Relaxed point defects in ScRbS2 (P63/mmc)

Each is one defect in a periodic cell, named by the atoms that it adds and removes. Nearby atoms may have rearranged, and its site needn't be the most stable one. Unless it was free, the lattice is the bulk crystal's, which may come from another functional.

One S vacancy (Rb14S27Sc14, charge +2), loosely relaxed in r2SCAN:
55
Lattice="-7.6965 6.6654 0 -9.6206 -3.3327 0 -1.9241 3.3327 15.1671" pbc="T T T"
Sc -11.547 0.003 0
Sc -7.698 -0.002 -0.001
Sc -3.846 -0.002 0.004
Sc -9.62 3.334 0
Sc -5.775 3.33 0.004
S -7.699 -2.222 1.377
S -13.471 1.124 1.389
S -9.627 1.105 1.383
S -5.765 1.104 1.392
S -1.912 1.108 1.382
S -11.544 4.438 1.39
S -7.699 4.44 1.39
Rb -7.709 2.169 3.716
Rb -3.792 2.239 3.714
Rb -15.431 2.259 3.717
Rb -9.618 -1.112 3.752
Rb -11.512 2.23 3.756
Rb -13.48 5.518 3.753
Rb -9.643 5.578 3.752
S -13.57 1.185 6.137
S -5.653 1.162 6.144
S -7.71 4.312 6.142
S -11.546 4.444 6.234
S -9.623 1.015 6.31
S -1.837 1.152 6.318
S -15.47 4.493 6.314
Sc -7.447 0.139 7.424
Sc -11.788 0.154 7.424
Sc -7.703 6.376 7.425
Sc -9.675 3.253 7.608
Sc -5.769 3.338 7.632
Sc -13.508 3.408 7.61
Sc -11.452 6.653 7.609
S -11.579 2.181 8.976
S -7.687 2.162 8.965
S -3.794 2.265 8.961
S -9.564 5.546 8.976
S -13.496 5.603 8.974
S -5.836 5.58 8.972
Rb -9.624 1.128 11.445
Rb -5.752 1.135 11.424
Rb -15.377 4.442 11.449
Rb -11.543 4.445 11.405
Rb -7.69 4.412 11.427
Rb -3.879 4.451 11.427
Rb -9.633 7.761 11.448
S -17.319 5.555 13.749
S -11.551 2.226 13.768
S -7.696 2.222 13.777
S -13.466 5.558 13.77
S -9.619 5.552 13.774
S -5.781 5.557 13.78
S -11.543 8.89 13.775
Sc -1.928 3.333 15.162
Sc -15.388 6.667 15.164

One S vacancy (Rb14S27Sc14, charge +1, atomic moments summing to 0.4 μB), relaxed in r2SCAN:
55
Lattice="-7.6965 6.6654 0 -9.6206 -3.3327 0 -1.9241 3.3327 15.1671" pbc="T T T"
Sc -5.774 3.329 0.001
S -7.696 -2.222 1.379
S -13.466 1.112 1.386
S -9.62 1.106 1.378
S -5.768 1.103 1.386
S -1.921 1.112 1.377
S -11.542 4.444 1.382
S -7.699 4.441 1.386
Rb -15.406 2.238 3.745
Rb -7.701 2.199 3.745
Rb -3.824 2.225 3.747
Rb -9.62 -1.112 3.766
Rb -11.523 2.226 3.766
Rb -13.473 5.535 3.766
Rb -9.631 5.569 3.766
S -13.519 1.144 6.168
S -5.719 1.135 6.165
S -11.546 4.44 6.214
S -7.698 4.378 6.166
S -9.619 1.06 6.265
S -1.879 1.133 6.266
S -15.433 4.467 6.256
Sc -11.682 0.083 7.498
Sc -7.552 0.077 7.494
Sc -7.7 6.498 7.493
Sc -9.645 3.302 7.599
Sc -5.769 3.335 7.613
Sc -13.489 3.371 7.604
Sc -11.509 6.657 7.594
S -11.549 2.204 8.982
S -7.698 2.19 8.979
S -3.821 2.236 8.975
S -13.487 5.573 8.986
S -9.604 5.566 8.983
S -5.802 5.568 8.982
Rb -9.624 1.087 11.401
Rb -5.755 1.124 11.408
Rb -11.545 4.446 11.402
Rb -7.701 4.425 11.41
Rb -15.413 4.457 11.401
Rb -3.865 4.453 11.409
Rb -9.601 7.785 11.402
S -11.543 2.222 13.766
S -7.699 2.217 13.77
S -17.32 5.553 13.77
S -13.474 5.557 13.766
S -9.62 5.56 13.772
S -5.778 5.563 13.773
S -11.541 8.889 13.771
Sc -13.467 3.336 15.157
Sc -9.619 3.33 15.157
Sc -5.774 3.334 15.158
Sc -1.926 3.335 15.162
Sc -15.389 6.663 15.164
Sc -11.545 6.666 15.159

One Sc vacancy (Rb14S28Sc13, charge -3), relaxed in r2SCAN:
55
Lattice="-7.6965 6.6654 0 -9.6206 -3.3327 0 -1.9241 3.3327 15.1671" pbc="T T T"
Sc -7.729 -0.069 0.008
Sc -3.777 0.009 0.001
Sc -5.82 3.399 0.003
S -13.481 1.144 1.403
S -9.639 1.089 1.401
S -5.769 1.113 1.352
S -11.514 4.442 1.404
S -7.54 -2.12 1.474
S -2.095 1.205 1.468
S -7.694 4.244 1.477
Rb -9.638 -1.167 3.635
Rb -15.44 2.262 3.636
Rb -9.561 5.58 3.634
Rb -7.706 2.092 3.72
Rb -11.543 2.224 3.698
Rb -3.953 2.294 3.717
Rb -13.358 5.613 3.718
S -13.473 1.119 6.197
S -9.634 1.097 6.196
S -5.773 1.114 6.215
S -1.929 1.118 6.184
S -15.388 4.447 6.176
S -11.525 4.445 6.188
S -7.692 4.434 6.182
Sc -11.551 0.002 7.592
Sc -7.708 -0.007 7.581
Sc -13.464 3.334 7.571
Sc -9.621 3.335 7.58
Sc -5.779 3.335 7.589
Sc -11.535 6.676 7.58
Sc -7.692 6.667 7.569
S -13.469 5.556 8.946
S -11.55 2.236 8.978
S -7.719 2.224 8.972
S -3.855 2.222 8.984
S -17.314 5.551 8.976
S -9.61 5.572 8.964
S -5.77 5.55 8.964
Rb -5.886 1.057 11.442
Rb -15.292 4.378 11.443
Rb -11.538 4.58 11.441
Rb -9.683 1.091 11.527
Rb -7.701 4.448 11.462
Rb -3.804 4.41 11.524
Rb -9.605 7.838 11.525
S -11.55 2.426 13.683
S -17.149 5.468 13.693
S -11.704 8.792 13.685
S -7.73 2.231 13.756
S -5.763 5.528 13.757
S -13.475 5.559 13.808
S -9.605 5.583 13.759
Sc -13.423 3.273 15.158
Sc -15.466 6.663 15.16
Sc -11.516 6.74 15.152

One Sc vacancy (Rb14S28Sc13, charge -2, atomic moments summing to 0.6 μB), relaxed in r2SCAN:
55
Lattice="-7.6965 6.6654 0 -9.6206 -3.3327 0 -1.9241 3.3327 15.1671" pbc="T T T"
Sc -11.521 -0.061 0.023
Sc -3.793 0.024 0.024
Sc -9.594 3.385 0.005
S -7.534 -2.117 1.447
S -13.476 1.136 1.393
S -9.627 1.094 1.403
S -5.787 1.098 1.366
S -11.53 4.443 1.407
S -2.072 1.195 1.459
S -7.682 4.261 1.456
Rb -9.628 -1.16 3.674
Rb -11.543 2.219 3.733
Rb -15.422 2.259 3.674
Rb -3.935 2.283 3.75
Rb -9.566 5.574 3.672
Rb -7.706 2.119 3.763
Rb -13.375 5.601 3.767
S -13.473 1.118 6.196
S -9.634 1.097 6.197
S -5.773 1.115 6.214
S -1.929 1.118 6.182
S -15.389 4.447 6.177
S -11.524 4.445 6.19
S -7.691 4.437 6.183
Sc -11.55 0 7.592
Sc -7.708 -0.006 7.582
Sc -13.465 3.334 7.571
Sc -9.622 3.335 7.58
Sc -5.779 3.335 7.59
Sc -11.535 6.676 7.579
Sc -7.693 6.67 7.569
S -13.47 5.555 8.946
S -11.552 2.233 8.978
S -7.72 2.226 8.971
S -3.855 2.223 8.984
S -17.314 5.552 8.978
S -9.61 5.574 8.964
S -5.77 5.552 8.965
Rb -5.87 1.07 11.393
Rb -15.309 4.388 11.41
Rb -7.7 4.451 11.427
Rb -11.538 4.552 11.397
Rb -9.678 1.098 11.488
Rb -3.822 4.412 11.486
Rb -9.616 7.832 11.486
S -11.562 2.41 13.704
S -17.172 5.477 13.701
S -11.709 8.788 13.714
S -7.713 2.229 13.752
S -5.768 5.534 13.767
S -13.457 5.573 13.794
S -9.617 5.577 13.757
Sc -15.45 6.646 15.135
Sc -7.722 6.732 15.137
Sc -9.65 3.285 15.154

One interstitial S atom (Rb14S29Sc14, charge -2), loosely relaxed in r2SCAN:
57
Lattice="-7.6965 6.6654 0 -9.6206 -3.3327 0 -1.9241 3.3327 15.1671" pbc="T T T"
Sc -7.698 6.663 0.461
S -7.437 -2.061 1.246
S -2.187 1.269 1.25
S -7.694 4.13 1.246
S -13.453 1.124 1.296
S -9.642 1.127 1.291
S -5.77 1.109 1.334
S -11.547 4.418 1.293
S -7.692 6.652 2.892
Rb -11.545 2.216 3.696
Rb -3.803 2.185 3.743
Rb -7.688 2.265 3.738
Rb -13.515 5.533 3.741
Rb -9.591 -0.709 3.864
Rb -15.052 1.98 3.886
Rb -9.992 5.373 3.875
S -5.768 1.11 6.194
S -1.929 1.118 6.226
S -15.372 4.44 6.231
S -7.697 4.415 6.233
S -13.396 1.067 6.296
S -9.618 1.184 6.296
S -11.605 4.394 6.301
Sc -11.525 -0.016 7.646
Sc -7.686 -0.009 7.609
Sc -5.777 3.328 7.614
Sc -11.541 6.671 7.607
Sc -7.695 6.656 7.557
Sc -13.486 3.317 7.652
Sc -9.615 3.35 7.657
S -11.541 2.213 9.043
S -7.679 2.205 9.014
S -3.85 2.21 9.006
S -17.303 5.539 8.988
S -5.784 5.549 8.998
S -13.471 5.567 9.01
S -9.628 5.587 8.998
Rb -7.706 4.447 11.332
Rb -9.639 1.084 11.429
Rb -5.714 1.133 11.4
Rb -11.554 4.405 11.391
Rb -3.829 4.416 11.425
Rb -15.439 4.479 11.386
Rb -9.612 7.817 11.428
S -7.673 2.257 13.622
S -9.61 5.523 13.615
S -13.473 5.555 13.649
S -5.808 5.564 13.613
S -11.552 2.182 13.788
S -17.356 5.58 13.795
S -11.498 8.916 13.803
Sc -13.492 3.329 15.062
Sc -9.609 3.334 15.061
Sc -5.776 3.355 15.068
Sc -15.39 6.689 15.065
Sc -11.53 6.65 15.056
Sc -7.708 6.65 15.069

One interstitial Rb atom (Rb15S28Sc14, charge +1), relaxed in r2SCAN:
57
Lattice="-7.6965 6.6654 0 -9.6206 -3.3327 0 -1.9241 3.3327 15.1671" pbc="T T T"
S -1.939 1.023 1.341
S -15.326 4.357 1.324
S -11.447 4.389 1.303
S -7.636 4.423 1.34
S -5.832 1.01 1.368
S -13.403 1.053 1.413
S -9.606 1.066 1.395
Rb -11.07 -0.573 3.793
Rb -8.053 -0.539 3.778
Rb -15.359 2.294 3.783
Rb -4.469 2.338 3.78
Rb -11.595 2.486 3.783
Rb -7.864 2.521 3.787
Rb -12.762 5.64 3.792
Rb -9.397 5.627 3.786
S -13.403 1.047 6.155
S -5.831 1.018 6.198
S -1.942 1.021 6.237
S -9.601 1.062 6.176
S -15.323 4.358 6.236
S -7.637 4.418 6.231
S -11.447 4.386 6.268
Sc -11.525 -0.059 7.616
Sc -7.682 -0.075 7.63
Sc -13.418 3.261 7.61
Sc -9.567 3.271 7.629
Sc -5.741 3.277 7.597
Sc -11.523 6.6 7.631
Sc -7.66 6.612 7.614
S -11.505 2.148 8.986
S -7.654 2.156 8.983
S -3.834 2.168 8.971
S -17.3 5.496 8.982
S -13.445 5.485 8.99
S -9.583 5.498 9
S -5.728 5.486 8.975
Rb -9.594 1.045 11.372
Rb -5.739 1.043 11.371
Rb -15.369 4.372 11.369
Rb -11.506 4.375 11.367
Rb -7.656 4.383 11.366
Rb -3.823 4.387 11.368
Rb -9.592 7.72 11.37
S -7.672 2.159 13.746
S -11.508 8.832 13.737
S -11.534 2.164 13.751
S -17.274 5.485 13.759
S -13.427 5.48 13.754
S -9.576 5.495 13.752
S -5.757 5.502 13.769
Sc -13.447 3.271 15.128
Sc -9.612 3.262 15.097
Sc -5.747 3.27 15.108
Sc -15.342 6.597 15.125
Sc -11.488 6.61 15.11
Sc -7.664 6.613 15.14
Sc -9.588 9.948 15.12

One interstitial Sc atom (Rb14S28Sc15, charge +3), relaxed in r2SCAN:
57
Lattice="-7.6965 6.6654 0 -9.6206 -3.3327 0 -1.9241 3.3327 15.1671" pbc="T T T"
Sc -5.785 -1.109 1.285
S -7.697 4.442 1.34
S -7.807 -2.274 1.431
S -13.473 1.061 1.355
S -9.653 1.144 1.354
S -1.882 1.132 1.357
S -5.765 1.225 1.43
S -11.465 4.374 1.415
Rb -9.649 -1.091 3.908
Rb -15.402 2.177 3.898
Rb -11.549 2.19 3.909
Rb -3.821 2.237 3.909
Rb -7.731 2.251 3.898
Rb -9.584 5.566 3.895
Rb -13.469 5.554 4.273
S -13.471 1.118 6.212
S -9.616 1.107 6.209
S -5.776 1.148 6.231
S -1.931 1.106 6.209
S -15.425 4.421 6.234
S -11.513 4.424 6.236
S -7.698 4.442 6.217
Sc -11.549 0.001 7.588
Sc -7.714 0.006 7.61
Sc -13.469 3.32 7.612
Sc -9.605 3.321 7.6
Sc -5.774 3.35 7.6
Sc -11.535 6.676 7.61
Sc -7.716 6.657 7.601
S -11.541 2.214 8.968
S -7.696 2.222 8.983
S -3.857 2.224 8.968
S -9.62 5.55 8.978
S -17.326 5.566 8.967
S -13.473 5.565 8.963
S -5.784 5.556 8.976
Rb -15.399 4.444 11.229
Rb -11.558 4.44 11.228
Rb -3.848 4.451 11.232
Rb -9.626 7.782 11.228
Rb -9.605 1.125 11.276
Rb -5.791 1.122 11.278
Rb -7.697 4.42 11.282
S -11.595 2.187 13.707
S -17.353 5.542 13.706
S -13.421 5.528 13.704
S -9.622 5.599 13.694
S -5.777 5.615 13.71
S -11.517 8.872 13.707
S -7.705 2.226 14.019
Sc -9.952 3.495 14.948
Sc -5.475 3.536 14.965
Sc -15.366 6.305 14.96
Sc -13.471 3.338 15.131
Sc -11.477 6.661 15.116
Sc -7.728 6.723 15.108
Sc -9.659 9.943 15.111

One interstitial Sc atom (Rb14S28Sc15, charge +2, atomic moments summing to 0.8 μB), loosely relaxed in r2SCAN:
57
Lattice="-7.6965 6.6654 0 -9.6206 -3.3327 0 -1.9241 3.3327 15.1671" pbc="T T T"
Sc -5.754 -1.153 1.275
S -7.695 4.433 1.342
S -7.811 -2.31 1.426
S -13.478 1.053 1.374
S -9.642 1.133 1.358
S -1.886 1.145 1.362
S -5.789 1.215 1.408
S -11.396 4.375 1.447
Rb -9.641 -1.092 3.865
Rb -15.404 2.166 3.864
Rb -11.547 2.177 3.87
Rb -3.828 2.226 3.867
Rb -7.735 2.253 3.858
Rb -9.562 5.578 3.865
Rb -13.474 5.555 4.244
S -13.471 1.115 6.209
S -9.616 1.105 6.206
S -5.777 1.148 6.226
S -1.929 1.108 6.207
S -15.424 4.418 6.231
S -11.512 4.422 6.229
S -7.696 4.44 6.218
Sc -11.548 0 7.587
Sc -7.713 0.004 7.607
Sc -13.469 3.32 7.611
Sc -9.606 3.32 7.6
Sc -5.773 3.349 7.602
Sc -11.536 6.675 7.606
Sc -7.715 6.657 7.602
S -11.542 2.214 8.971
S -7.696 2.219 8.986
S -3.858 2.222 8.97
S -9.623 5.549 8.978
S -17.325 5.566 8.97
S -13.473 5.565 8.964
S -5.781 5.558 8.981
Rb -9.604 1.127 11.317
Rb -5.796 1.121 11.322
Rb -11.564 4.442 11.264
Rb -7.694 4.424 11.317
Rb -3.847 4.448 11.27
Rb -15.398 4.457 11.273
Rb -9.633 7.78 11.257
S -11.59 2.198 13.715
S -17.384 5.529 13.688
S -13.42 5.535 13.71
S -9.624 5.599 13.686
S -5.773 5.629 13.702
S -11.518 8.869 13.704
S -7.699 2.235 13.971
Sc -9.915 3.506 14.954
Sc -5.513 3.525 14.978
Sc -15.411 6.377 14.993
Sc -13.485 3.354 15.127
Sc -11.502 6.668 15.111
Sc -7.707 6.729 15.109
Sc -9.654 9.949 15.115

S in place of one Rb atom (Rb13S29Sc14, charge +1), relaxed in r2SCAN:
56
Lattice="-7.6965 6.6654 0 -9.6206 -3.3327 0 -1.9241 3.3327 15.1671" pbc="T T T"
Sc -11.505 0.13 0.041
Sc -5.745 3.3 0.009
Sc -17.185 3.303 0.063
S -7.64 -2.192 1.324
S -9.587 1.172 1.339
S -13.47 1.148 1.389
S -5.771 1.064 1.357
S -11.559 4.442 1.376
S -7.647 4.409 1.402
S -1.593 1.296 1.977
S -10.257 -1.405 3.787
Rb -11.477 2.053 3.789
Rb -7.734 2.06 3.79
Rb -4.047 2.321 3.788
Rb -15.519 2.426 3.79
Rb -9.64 5.339 3.791
Rb -13.566 5.524 3.791
S -1.587 1.299 5.602
S -13.472 1.137 6.178
S -5.769 1.066 6.218
S -9.58 1.163 6.238
S -11.56 4.443 6.204
S -7.652 4.409 6.182
S -15.336 4.469 6.252
Sc -11.507 0.127 7.528
Sc -7.559 6.632 7.524
Sc -7.743 0.012 7.601
Sc -13.475 3.306 7.573
Sc -5.749 3.297 7.566
Sc -9.585 3.365 7.582
Sc -11.737 6.54 7.67
S -3.766 2.177 8.844
S -17.366 5.523 8.899
S -9.611 5.655 8.851
S -11.534 2.231 8.978
S -7.674 2.24 9.011
S -5.76 5.533 8.975
S -13.502 5.53 9.06
Rb -9.646 1.064 11.348
Rb -7.706 4.508 11.349
Rb -5.685 1.161 11.373
Rb -15.428 4.392 11.406
Rb -11.482 4.415 11.383
Rb -3.838 4.415 11.374
Rb -9.661 7.806 11.363
S -7.734 2.217 13.682
S -9.598 5.585 13.744
S -11.6 2.191 13.841
S -17.318 5.538 13.773
S -13.452 5.567 13.752
S -5.686 5.499 13.889
S -11.528 8.994 13.899
Sc -5.962 3.207 15.075
Sc -9.677 3.351 15.143
Sc -15.397 6.651 15.161
Sc -11.508 6.707 15.163

S in place of one Rb atom (Rb13S29Sc14, charge +3), loosely relaxed in r2SCAN:
56
Lattice="-7.6965 6.6654 0 -9.6206 -3.3327 0 -1.9241 3.3327 15.1671" pbc="T T T"
Sc -5.745 3.282 0.017
S -7.658 -2.221 1.334
S -9.603 1.172 1.346
S -13.458 1.128 1.388
S -5.785 1.054 1.356
S -7.655 4.423 1.395
S -11.573 4.45 1.357
S -1.566 1.369 2.081
S -10.345 -1.197 3.784
Rb -11.523 2.13 3.795
Rb -7.75 2.06 3.796
Rb -4.135 2.333 3.79
Rb -15.504 2.387 3.795
Rb -9.645 5.326 3.791
Rb -13.574 5.527 3.799
S -1.56 1.379 5.487
S -13.462 1.121 6.192
S -5.779 1.057 6.232
S -9.597 1.168 6.239
S -7.661 4.425 6.191
S -11.568 4.457 6.226
S -15.359 4.441 6.257
Sc -7.754 -0.005 7.6
Sc -11.514 0.171 7.587
Sc -13.472 3.31 7.585
Sc -5.753 3.28 7.571
Sc -9.588 3.373 7.587
Sc -7.516 6.58 7.604
Sc -11.77 6.538 7.701
S -3.775 2.181 8.84
S -9.623 5.671 8.837
S -17.384 5.508 8.888
S -7.692 2.233 8.991
S -11.536 2.253 8.993
S -5.745 5.506 8.997
S -13.538 5.521 9.064
Rb -9.655 1.049 11.34
Rb -5.707 1.17 11.37
Rb -15.43 4.373 11.405
Rb -11.493 4.421 11.389
Rb -3.841 4.399 11.384
Rb -7.736 4.496 11.356
Rb -9.683 7.79 11.368
S -7.774 2.196 13.687
S -13.455 5.582 13.747
S -17.311 5.507 13.754
S -9.614 5.572 13.777
S -11.613 2.181 13.853
S -3.849 2.342 13.93
S -5.702 5.498 13.894
Sc -6.003 3.209 15.053
Sc -9.685 3.325 15.155
Sc -13.44 3.493 15.16
Sc -19.065 6.591 15.159
Sc -15.399 6.643 15.158
Sc -11.514 6.71 15.165

S in place of one Rb atom (Rb13S29Sc14, charge -1), loosely relaxed in r2SCAN:
56
Lattice="-7.6965 6.6654 0 -9.6206 -3.3327 0 -1.9241 3.3327 15.1671" pbc="T T T"
S -7.705 -2.221 1.288
S -13.489 1.122 1.35
S -9.603 1.068 1.29
S -5.771 1.079 1.336
S -1.937 1.074 1.257
S -11.563 4.39 1.358
S -7.686 4.405 1.359
Rb -3.925 2.253 3.717
Rb -9.671 5.463 3.716
Rb -11.433 1.913 3.77
Rb -7.766 2.082 3.762
Rb -15.592 2.476 3.787
Rb -13.604 5.507 3.753
S -10.566 -1.66 4.373
S -5.74 1.125 6.193
S -13.441 1.155 6.205
S -1.726 1.25 6.248
S -11.522 4.468 6.181
S -7.651 4.472 6.216
S -9.561 1.181 6.299
S -15.317 4.495 6.315
Sc -7.682 0.049 7.624
Sc -11.48 0.149 7.637
Sc -13.427 3.364 7.592
Sc -9.567 3.388 7.593
Sc -5.721 3.35 7.573
Sc -11.58 6.653 7.574
Sc -7.563 6.688 7.635
S -3.776 2.232 8.929
S -9.587 5.638 8.942
S -11.504 2.301 9.033
S -7.64 2.289 9.006
S -17.268 5.604 9.035
S -13.411 5.596 9.001
S -5.709 5.558 9.016
Rb -9.58 1.135 11.386
Rb -5.733 1.137 11.37
Rb -3.82 4.416 11.378
Rb -15.353 4.452 11.387
Rb -11.507 4.488 11.385
Rb -7.696 4.472 11.373
Rb -9.609 7.796 11.371
S -11.546 2.213 13.708
S -7.679 2.216 13.704
S -17.318 5.535 13.72
S -13.469 5.547 13.732
S -5.781 5.542 13.722
S -9.601 5.552 13.728
S -11.534 8.851 13.728
Sc -13.471 3.296 15.137
Sc -9.614 3.304 15.114
Sc -5.759 3.303 15.123
Sc -1.93 3.321 15.134
Sc -11.541 6.623 15.136
Sc -15.41 6.661 15.125
Sc -7.69 6.657 15.135

S in place of one Rb atom (Rb13S29Sc14, charge -3), relaxed in r2SCAN:
56
Lattice="-7.6965 6.6654 0 -9.6206 -3.3327 0 -1.9241 3.3327 15.1671" pbc="T T T"
S -7.68 -2.226 1.162
S -9.613 1.119 1.168
S -1.945 1.095 1.169
S -13.475 1.127 1.361
S -5.753 1.107 1.357
S -11.547 4.435 1.394
S -7.704 4.429 1.366
S -9.635 -1.119 3.789
Rb -11.331 1.904 3.788
Rb -7.861 1.907 3.787
Rb -3.495 2.231 3.786
Rb -15.588 2.549 3.787
Rb -13.823 5.523 3.787
Rb -9.476 5.877 3.788
S -13.472 1.122 6.213
S -5.749 1.102 6.219
S -11.544 4.432 6.181
S -7.706 4.418 6.207
S -9.61 1.115 6.41
S -1.949 1.097 6.408
S -15.373 4.437 6.413
Sc -11.542 -0.002 7.648
Sc -13.463 3.334 7.621
Sc -9.632 3.324 7.618
Sc -5.772 3.33 7.581
Sc -11.538 6.645 7.62
Sc -7.704 6.66 7.635
Sc -7.691 -0.004 7.657
S -7.667 2.249 9.032
S -3.881 2.231 9.027
S -5.772 5.519 9.024
S -11.559 2.238 9.061
S -17.318 5.547 9.082
S -9.62 5.53 9.055
S -13.448 5.556 9.062
Rb -9.598 1.112 11.371
Rb -5.773 1.114 11.366
Rb -15.382 4.419 11.374
Rb -3.875 4.433 11.372
Rb -11.531 4.463 11.384
Rb -7.695 4.452 11.373
Rb -9.643 7.77 11.371
S -11.55 2.221 13.658
S -7.675 2.232 13.683
S -17.318 5.522 13.704
S -13.482 5.57 13.696
S -9.589 5.58 13.714
S -5.807 5.566 13.718
S -11.549 8.865 13.69
Sc -11.552 0.002 15.098
Sc -13.467 3.33 15.1
Sc -9.616 3.331 15.089
Sc -5.768 3.317 15.125
Sc -15.392 6.669 15.123
Sc -11.553 6.664 15.129
Sc -7.699 6.67 15.158

S in place of one Rb atom (Rb13S29Sc14, charge +2, atomic moments summing to 0.6 μB), loosely relaxed in r2SCAN:
56
Lattice="-7.6965 6.6654 0 -9.6206 -3.3327 0 -1.9241 3.3327 15.1671" pbc="T T T"
Sc -17.145 3.285 0.006
Sc -5.741 3.293 0.008
Sc -9.578 3.389 0
S -7.656 -2.203 1.342
S -9.612 1.167 1.338
S -13.45 1.134 1.374
S -5.773 1.068 1.355
S -7.65 4.433 1.399
S -11.572 4.453 1.363
S -1.561 1.314 2.076
S -10.098 -1.711 3.786
Rb -11.501 2.075 3.789
Rb -7.742 2.054 3.788
Rb -15.435 2.343 3.789
Rb -4.113 2.34 3.786
Rb -9.674 5.248 3.789
Rb -13.562 5.523 3.791
S -1.56 1.32 5.495
S -13.455 1.13 6.199
S -5.77 1.069 6.219
S -9.604 1.164 6.238
S -7.655 4.429 6.182
S -15.357 4.457 6.239
S -11.567 4.456 6.209
Sc -7.751 0.02 7.593
Sc -11.511 0.212 7.614
Sc -13.479 3.329 7.572
Sc -5.748 3.286 7.57
Sc -9.581 3.386 7.58
Sc -7.525 6.609 7.579
Sc -11.767 6.528 7.691
S -3.757 2.178 8.833
S -9.617 5.673 8.845
S -17.376 5.529 8.886
S -7.686 2.246 8.994
S -11.539 2.278 9.005
S -5.741 5.528 8.983
S -13.53 5.529 9.066
Rb -9.648 1.069 11.347
Rb -5.697 1.187 11.357
Rb -15.437 4.394 11.398
Rb -11.486 4.441 11.39
Rb -3.836 4.423 11.386
Rb -7.713 4.508 11.354
Rb -9.664 7.809 11.368
S -7.755 2.207 13.688
S -13.459 5.615 13.726
S -17.303 5.532 13.76
S -9.601 5.588 13.764
S -11.607 2.203 13.85
S -3.836 2.34 13.91
S -5.684 5.504 13.895
Sc -5.986 3.204 15.056
Sc -13.436 3.544 15.121
Sc -9.684 3.352 15.151
Sc -15.408 6.66 15.165

S in place of one Rb atom (Rb13S29Sc14, charge -2, atomic moments summing to 0.6 μB), relaxed in r2SCAN:
56
Lattice="-7.6965 6.6654 0 -9.6206 -3.3327 0 -1.9241 3.3327 15.1671" pbc="T T T"
S -7.682 -2.233 1.209
S -9.62 1.125 1.211
S -1.938 1.096 1.214
S -13.472 1.126 1.364
S -5.756 1.101 1.367
S -11.541 4.439 1.388
S -7.702 4.431 1.368
S -9.637 -1.126 3.786
Rb -11.375 1.983 3.789
Rb -7.831 1.971 3.788
Rb -3.566 2.226 3.788
Rb -15.542 2.469 3.79
Rb -13.751 5.52 3.788
Rb -9.511 5.811 3.79
S -13.469 1.12 6.213
S -5.755 1.101 6.21
S -11.543 4.435 6.188
S -7.705 4.426 6.208
S -9.617 1.123 6.363
S -1.936 1.1 6.366
S -15.376 4.433 6.366
Sc -11.542 -0.001 7.637
Sc -7.695 -0.002 7.635
Sc -13.465 3.334 7.615
Sc -9.627 3.327 7.616
Sc -5.773 3.329 7.58
Sc -11.541 6.652 7.611
Sc -7.697 6.66 7.63
S -11.559 2.233 9.04
S -7.674 2.24 9.017
S -3.872 2.231 9.012
S -9.622 5.536 9.031
S -5.772 5.525 9.016
S -13.454 5.558 9.035
S -17.314 5.55 9.057
Rb -9.599 1.114 11.371
Rb -5.776 1.114 11.364
Rb -15.38 4.422 11.37
Rb -7.696 4.446 11.371
Rb -3.87 4.433 11.373
Rb -11.537 4.463 11.38
Rb -9.64 7.77 11.368
S -11.546 2.221 13.685
S -7.681 2.232 13.707
S -17.317 5.526 13.721
S -13.482 5.565 13.715
S -9.595 5.572 13.725
S -5.8 5.564 13.728
S -11.551 8.87 13.711
Sc -11.549 -0.001 15.109
Sc -13.47 3.326 15.111
Sc -9.62 3.332 15.109
Sc -5.772 3.324 15.131
Sc -15.39 6.67 15.128
Sc -11.547 6.666 15.13
Sc -7.697 6.663 15.163

S in place of one Sc atom (Rb14S29Sc13, charge +1), loosely relaxed in r2SCAN:
56
Lattice="-7.6965 6.6654 0 -9.6206 -3.3327 0 -1.9241 3.3327 15.1671" pbc="T T T"
Sc -11.58 0.01 0.007
Sc -7.691 -0.002 0.002
Sc -3.87 0.005 0.006
Sc -13.472 3.349 0
Sc -9.622 3.314 0.012
S -7.791 -2.275 1.313
S -1.826 1.058 1.315
S -7.71 4.542 1.319
S -13.479 1.097 1.381
S -9.619 1.128 1.379
S -5.782 1.105 1.4
S -11.571 4.441 1.383
Rb -9.62 -1.106 3.812
Rb -15.408 2.22 3.809
Rb -11.557 2.22 3.813
Rb -3.82 2.202 3.809
Rb -7.704 2.262 3.809
Rb -13.513 5.531 3.807
Rb -9.633 5.555 3.813
S -13.48 1.108 6.183
S -9.621 1.114 6.184
S -5.782 1.107 6.18
S -1.93 1.107 6.192
S -15.403 4.439 6.198
S -11.56 4.443 6.185
S -7.708 4.446 6.194
Sc -11.552 0.005 7.572
Sc -7.706 0.002 7.583
Sc -13.479 3.331 7.583
Sc -9.635 3.334 7.578
Sc -5.782 3.333 7.577
Sc -11.558 6.66 7.579
Sc -7.709 6.664 7.587
S -11.554 2.218 8.97
S -7.704 2.225 8.972
S -3.854 2.226 8.962
S -17.337 5.559 8.97
S -13.482 5.557 8.984
S -9.641 5.552 8.976
S -5.784 5.561 8.976
Rb -9.62 1.116 11.341
Rb -5.736 1.138 11.35
Rb -7.709 4.447 11.344
Rb -3.866 4.449 11.337
Rb -9.641 7.764 11.343
Rb -11.561 4.39 11.352
Rb -15.448 4.479 11.355
S -7.671 2.228 13.768
S -9.645 5.518 13.775
S -17.459 5.624 13.842
S -13.471 5.566 13.763
S -5.795 5.58 13.776
S -11.56 2.06 13.865
S -11.419 8.98 13.862
S -1.954 3.334 15.13
Sc -7.715 6.667 15.164
